Relaxed structures from a DFT study of HF adsorbed on GaN(10-10), with one F on each top Ga and one H on each top N

They can include metastable forms and reference structures, such as a clean host or a free molecule. Learned potentials proposed many of the starting structures, and made any amorphous part.

A slab (F13Ga48H13N48), relaxed in r2SCAN+rVV10 with the first 60 atoms held:
122
Lattice="10.8451 0 0 -4.9375 9.0948 0 0 0 29" pbc="T T F"
F 1.775 0.061 5
F 4.566 1.577 5.001
F 7.358 3.093 5.001
F -0.695 4.609 5
F 2.098 6.124 5
F 4.889 7.641 5
H 8.356 1.256 5.646
H 0.303 2.772 5.646
H 3.095 4.287 5.646
H 5.887 5.803 5.646
H -2.166 7.319 5.646
H 0.626 8.835 5.646
Ga 1.409 0.735 6.594
N 8.537 0.923 6.599
Ga 4.201 2.25 6.594
N 0.484 2.439 6.599
Ga 6.993 3.766 6.594
N 3.276 3.954 6.599
Ga -1.06 5.282 6.594
N 6.068 5.47 6.599
Ga 1.732 6.798 6.594
N -1.985 6.986 6.599
Ga 4.524 8.314 6.594
N 0.807 8.502 6.599
Ga 6.811 0.772 7.478
N 3.098 0.953 7.52
Ga -1.242 2.288 7.478
N 5.89 2.469 7.52
Ga 1.55 3.803 7.478
N -2.163 3.984 7.52
Ga 4.343 5.319 7.478
N 0.629 5.5 7.52
Ga -3.711 6.835 7.478
N 3.421 7.016 7.52
Ga -0.918 8.351 7.478
N -4.632 8.532 7.52
Ga 0 0 9.345
N 7.122 0.199 9.311
Ga 2.792 1.516 9.345
N -0.931 1.714 9.311
Ga 5.585 3.031 9.345
N 1.862 3.23 9.311
Ga -2.469 4.547 9.345
N 4.654 4.746 9.312
Ga 0.324 6.063 9.345
N -3.399 6.262 9.311
Ga 3.116 7.579 9.345
N -0.607 7.777 9.311
Ga 5.423 0 10.237
Ga 8.214 1.516 10.238
Ga 0.162 3.032 10.237
Ga 2.954 4.548 10.237
Ga 5.746 6.063 10.238
Ga -2.307 7.579 10.237
N 1.7 0.198 10.264
N 4.492 1.714 10.264
N 7.284 3.23 10.265
N -0.769 4.745 10.264
N 2.023 6.261 10.264
N 4.816 7.777 10.264
Ga 1.396 0.758 12.097
N 8.517 0.955 12.069
Ga 4.189 2.275 12.096
N 0.466 2.471 12.068
Ga 6.979 3.789 12.097
N 3.259 3.988 12.069
Ga -1.073 5.306 12.095
N 6.051 5.503 12.07
Ga 1.72 6.821 12.096
N -2.003 7.019 12.069
Ga 4.51 8.337 12.095
N 0.791 8.534 12.068
Ga 6.817 0.759 12.989
N 3.097 0.956 13.019
Ga 9.609 2.274 12.984
N 5.888 2.473 13.024
Ga 1.559 3.788 12.987
N -2.165 3.988 13.021
Ga 4.35 5.306 12.988
N 0.627 5.501 13.019
Ga -3.704 6.823 12.986
N 3.419 7.019 13.02
Ga -0.909 8.339 12.983
N 6.209 8.534 13.02
N 7.119 0.194 14.812
N 9.91 1.713 14.807
N 1.867 3.223 14.81
N 4.66 4.743 14.812
Ga 0.319 6.077 14.85
N -3.394 6.257 14.815
N -0.605 7.773 14.808
Ga 10.828 0.018 14.851
Ga 2.789 1.526 14.856
Ga 5.575 3.045 14.859
Ga 8.369 4.558 14.853
Ga 3.103 7.594 14.852
N 1.705 0.166 15.71
Ga 8.223 1.493 15.735
N 4.515 1.68 15.731
Ga 0.175 3.006 15.731
N 7.303 3.198 15.734
Ga 2.967 4.522 15.735
N -0.751 4.715 15.728
Ga 5.755 6.044 15.736
N 2.043 6.222 15.722
Ga -2.301 7.571 15.704
N 4.828 7.745 15.73
Ga 0.493 9.072 15.748
H 1.58 0.482 16.678
H 4.317 1.974 16.693
H 7.123 3.528 16.688
H -0.915 5.024 16.691
H 1.861 6.561 16.672
H 4.648 8.079 16.683
F 8.579 0.816 17.328
F 0.512 2.361 17.337
F 3.344 3.881 17.335
F 6.169 5.401 17.331
F 0.896 8.31 17.299
F -1.9 6.98 17.358
F 3.344 0.293 18.093
H -1.534 8.447 18.139
